Relaxed crystal structures

Tl2ZnO2 (Ibam), relaxed in r2SCAN:
{"group": "Ibam", "cell": {"a": 8.042, "b": 9.016, "c": 5.329}, "sites": [["Zn", "4a", 0, 0, 0.25], ["O", "8j", 0.1504, 0.0926, 0], ["Tl", "8j", 0.1453, 0.3628, 0]]}

Tl2ZnO2 (C2/c), relaxed in r2SCAN:
{"group": "C2/c", "cell": {"a": 15.177, "b": 7.098, "c": 5.804, "beta": 139.66}, "sites": [["Zn", "4e", 0, 0.0089, 0.25], ["O", "8f", 0.1058, 0.1275, 0.2068], ["Tl", "8f", 0.1607, 0.442, 0.2487]]}

Zn5I2O12 (R-3), relaxed in r2SCAN:
{"group": "R-3", "cell": {"a": 5.17, "c": 27.207}, "sites": [["Zn", "3a", 0, 0, 0], ["Zn", "6c", 0, 0, 0.1436], ["Zn", "6c", 0, 0, 0.4147], ["I", "6c", 0, 0, 0.255], ["O", "18f", 0.355, 0.0264, 0.0437], ["O", "18f", 0.6486, 0.0353, 0.123]]}

Zn8I2O15 (P-31m), relaxed in r2SCAN:
{"group": "P-31m", "cell": {"a": 5.159, "c": 11.537}, "sites": [["Zn", "2c", "1/3", "2/3", 0], ["Zn", "6k", 0.3379, 0, 0.3915], ["I", "2e", 0, 0, 0.1778], ["O", "6k", 0.3126, 0, 0.0983], ["O", "6k", 0.7066, 0, 0.288], ["O", "1b", 0, 0, 0.5], ["O", "2d", "1/3", "2/3", 0.5]]}

Zn11I2O18 (P-3), relaxed in r2SCAN:
{"group": "P-3", "cell": {"a": 5.276, "c": 14.624}, "sites": [["Zn", "1a", 0, 0, 0], ["Zn", "2d", "1/3", "2/3", 0.1303], ["Zn", "2d", "1/3", "2/3", 0.4997], ["Zn", "6g", 0.6909, 0.0022, 0.346], ["I", "2d", "1/3", "2/3", 0.8543], ["O", "6g", 0.3615, 0.0402, 0.0779], ["O", "6g", 0.6219, 0.0162, 0.2212], ["O", "6g", 0.3528, -0.0029, 0.4107]]}

Zn5I2O12 (Pn-3), relaxed in r2SCAN:
{"group": "Pn-3", "origin": 2, "cell": {"a": 7.515}, "sites": [["Zn", "6d", 0.25, 0.75, 0.75], ["Zn", "4b", 0, 0, 0], ["I", "4c", 0.5, 0.5, 0.5], ["O", "24h", 0.264, 0.4388, 0.5602]]}

Zn5I2O12 (P312), relaxed in r2SCAN:
{"group": "P312", "cell": {"a": 5.105, "c": 9.015}, "sites": [["I", "1a", 0, 0, 0], ["I", "1b", 0, 0, 0.5], ["Zn", "1d", "1/3", "2/3", 0.5], ["Zn", "2h", "1/3", "2/3", 0.1806], ["Zn", "2i", "2/3", "1/3", 0.256], ["O", "6l", 0.3121, 0.0137, 0.1185], ["O", "6l", 0.6879, 0.9924, 0.3812]]}

Zn5I2O12 (R3), relaxed in r2SCAN:
{"group": "R3", "cell": {"a": 5.132, "c": 26.673}, "sites": [["I", "3a", 0, 0, 0], ["I", "3a", 0, 0, 0.1624], ["Zn", "3a", 0, 0, 0.2795], ["Zn", "3a", 0, 0, 0.421], ["Zn", "3a", 0, 0, 0.5798], ["Zn", "3a", 0, 0, 0.7249], ["Zn", "3a", 0, 0, 0.847], ["O", "9b", 0.2941, -0.0255, 0.0392], ["O", "9b", 0.6957, 1.0232, 0.1265], ["O", "9b", 0.2858, -0.0098, 0.2068], ["O", "9b", 0.6396, 0.0199, 0.2928]]}

Zn5I2O12 (R3), relaxed in r2SCAN:
{"group": "R3", "cell": {"a": 5.146, "c": 27.07}, "sites": [["I", "3a", 0, 0, 0], ["I", "3a", 0, 0, 0.1622], ["Zn", "3a", 0, 0, 0.2738], ["Zn", "3a", 0, 0, 0.4186], ["Zn", "3a", 0, 0, 0.5678], ["Zn", "3a", 0, 0, 0.683], ["Zn", "3a", 0, 0, 0.8364], ["O", "9b", 0.2927, 0.9781, 0.038], ["O", "9b", 0.6904, 0.0051, 0.1278], ["O", "9b", 0.2928, 1.0071, 0.2075], ["O", "9b", 0.6305, 0.0089, 0.2935]]}

Zn6(IO6)2(O2) (P-1), relaxed in r2SCAN:
{"group": "P-1", "cell": {"a": 5.22, "b": 5.215, "c": 12.94, "alpha": 81.8, "beta": 104.74, "gamma": 120}, "sites": [["Zn", "2i", -0.0375, 0.8491, 0.1639], ["Zn", "2i", 0.391, 0.5095, 0.3203], ["Zn", "2i", 0.1392, 0.8363, 0.4544], ["I", "2i", 0.7151, 0.1771, 0.3044], ["O", "2i", 0.3631, 0.8651, 0.2271], ["O", "2i", -0.0159, 0.1917, 0.2272], ["O", "2i", 0.6578, 0.487, 0.2272], ["O", "2i", 0.763, 0.8749, 0.4035], ["O", "2i", 0.0721, 0.4575, 0.4033], ["O", "2i", 0.4895, 0.1841, 0.4033], ["O", "2i", 0.1168, 0.1336, -0.012]]}

Zn3(IO6)(IO3) (R3), relaxed in r2SCAN:
{"group": "R3", "cell": {"a": 5.248, "c": 44.475}, "sites": [["Zn", "3a", 0, 0, 0.3472], ["Zn", "3a", 0, 0, 0.6487], ["Zn", "3a", 0, 0, 0.0469], ["Zn", "3a", 0, 0, 0.9481], ["Zn", "3a", 0, 0, 0.4422], ["Zn", "3a", 0, 0, 0.5624], ["I", "3a", 0, 0, 0.7219], ["I", "3a", 0, 0, 0.2807], ["I", "3a", 0, 0, 0.1197], ["I", "3a", 0, 0, 0.8554], ["O", "9b", 0.6798, 0.6277, 0.0285], ["O", "9b", 0.3165, 0.3722, 0.9756], ["O", "9b", 0.9751, 0.6345, 0.0769], ["O", "9b", 0.0216, 0.3603, 0.9274], ["O", "9b", 0.6623, 0.7231, 0.1373], ["O", "9b", 0.9871, 0.628, 0.2068]]}

Zn3IO6 (R3), relaxed in r2SCAN:
{"group": "R3", "cell": {"a": 9.076, "c": 10.031}, "sites": [["I", "3a", 0, 0, 0], ["I", "3a", 0, 0, 0.4708], ["Zn", "9b", 0.0182, 0.2928, 0.2092], ["Zn", "9b", 0.9678, 0.7272, 0.7644], ["O", "9b", 0.1932, 0.124, 0.1078], ["O", "9b", 0.8095, 0.8939, 0.8877], ["O", "9b", 0.0528, 0.2621, 0.3948], ["O", "9b", 0.9738, 0.8088, 0.5722]]}
